Relaxed structures: Zn0.1875Cd0.8125Se/Hg0.375Cd0.125Mg0.5S0.375Se0.625 on Zn0.125Cd0.875Se(001)

Each layer is strained to the substrate's lattice, and an alloy is one quasirandom cell.

Bulk Hg0.375Cd0.125Mg0.5S0.375Se0.625, strained in its (001) plane (2 Cd, 6 Hg, 8 Mg, 6 S and 10 Se atoms), relaxed in r2SCAN+rVV10:
32
Lattice="8.5659 0 0 0 8.5659 0 0 0 11.5002" pbc="T T T"
Cd 8.545 8.551 0.544
Cd 4.297 0.066 0.616
Mg 0.058 4.283 0.623
Hg 4.257 4.273 0.695
S 2.064 4.265 2.041
Se 2.116 0.025 2.089
Se 6.52 4.335 2.106
Se 6.442 8.523 2.163
Hg 2.106 6.361 3.55
Hg 2.072 2.216 3.599
Mg 6.448 6.399 3.615
Hg 6.493 2.175 3.663
Se 4.321 6.309 5.041
Se 4.259 2.205 5.121
Se 8.512 6.402 5.125
S 0.026 2.166 5.175
Mg 0 0.06 6.431
Mg 0.055 4.224 6.514
Hg 4.32 8.51 6.548
Mg 4.227 4.286 6.626
Se 6.453 4.265 7.933
S 2.107 4.351 7.882
Se 6.547 0.018 8.029
Se 2.05 8.511 7.956
Mg 2.03 6.338 9.335
Hg 2.11 2.211 9.354
Mg 6.447 2.177 9.428
Mg 6.512 6.391 9.373
Se 4.259 6.438 10.625
S 4.329 2.17 10.691
S 0.006 6.331 10.729
S 8.505 2.22 10.784

A superlattice of the two layers (24 Cd, 10 Hg, 10 Mg, 8 S, 40 Se and 4 Zn atoms), relaxed in r2SCAN:
96
Lattice="8.5659 0 0 0 8.5659 0 0 0 35.224" pbc="T T T"
Zn 0.014 0.048 0.712
Cd 8.555 4.24 0.696
Cd 4.285 4.297 0.822
Cd 4.272 8.549 0.796
Se 1.999 0.003 2.167
Se 6.567 0.014 2.152
Se 2.093 4.286 2.268
Se 6.464 4.279 2.285
Cd 6.519 6.471 3.748
Cd 2.056 2.115 3.76
Cd 6.505 2.104 3.77
Cd 2.04 6.458 3.76
Se 4.278 2.138 5.178
Se 4.282 6.436 5.155
Se 0 2.144 5.425
Se 8.56 6.431 5.429
Zn 8.562 0.006 6.709
Cd 4.279 4.295 6.698
Zn 8.562 4.286 6.715
Cd 4.278 8.562 6.697
Se 2.025 0.003 8.082
Se 6.533 0.003 8.082
Se 2.019 4.289 8.114
Se 6.539 4.288 8.112
Cd 2.064 2.128 9.642
Cd 6.496 2.129 9.64
Cd 2.064 6.447 9.646
Cd 6.498 6.445 9.643
Se 4.281 2.136 11.077
Se 4.281 6.436 11.08
Se 8.562 2.034 11.283
Se 8.563 6.545 11.286
Cd 4.29 0.004 12.641
Cd 4.278 4.285 12.603
Zn 8.556 0.008 12.685
Cd 0.006 4.289 12.678
Se 2.036 0.008 14.063
Se 6.528 0.002 14.086
Se 2.165 4.285 14.175
Se 6.402 4.289 14.161
Cd 2.111 2.109 15.665
Cd 6.459 2.13 15.664
Cd 6.452 6.443 15.673
Cd 2.114 6.466 15.657
Se 4.286 2.118 17.165
Se 0.003 2.193 17.248
Se 0.009 6.364 17.242
Se 4.278 6.474 17.171
Mg 0.075 4.278 18.725
Hg 4.244 4.29 18.71
Cd 8.536 8.56 18.699
Cd 4.315 0.021 18.752
S 2.08 4.273 20.122
Se 2.128 0.017 20.209
Se 6.506 4.35 20.152
Se 6.44 8.541 20.298
Hg 2.096 2.228 21.684
Hg 2.091 6.352 21.657
Mg 6.433 6.394 21.679
Hg 6.476 2.227 21.754
Se 4.326 6.297 23.113
S 0.029 2.177 23.234
Se 4.262 2.206 23.219
Se 8.486 6.403 23.197
Mg 8.563 0.073 24.469
Mg 0.049 4.225 24.565
Hg 4.34 8.493 24.622
Mg 4.225 4.293 24.694
S 2.101 4.351 25.906
Se 6.456 4.257 25.959
Se 2.046 8.498 25.99
Se 6.567 0.014 26.087
Hg 2.107 2.208 27.364
Mg 6.439 2.188 27.448
Mg 2.048 6.323 27.352
Mg 6.538 6.366 27.39
Se 4.278 6.392 28.616
S 4.328 2.187 28.693
S 0.026 6.296 28.724
S 8.499 2.232 28.782
Cd 4.293 0.048 30.05
Cd 8.556 8.538 29.983
Mg 0.069 4.272 30.131
Hg 4.279 4.264 30.244
Se 2.12 0.015 31.517
S 2.062 4.251 31.556
Se 6.553 4.325 31.639
Se 6.443 8.496 31.565
Hg 2.081 6.378 33.008
Hg 6.517 2.095 33.109
Hg 2.033 2.169 33.071
Mg 6.435 6.439 33.068
Se 4.265 2.153 34.523
Se 4.313 6.41 34.472
S 0.011 2.012 34.648
Se 8.499 6.539 34.579
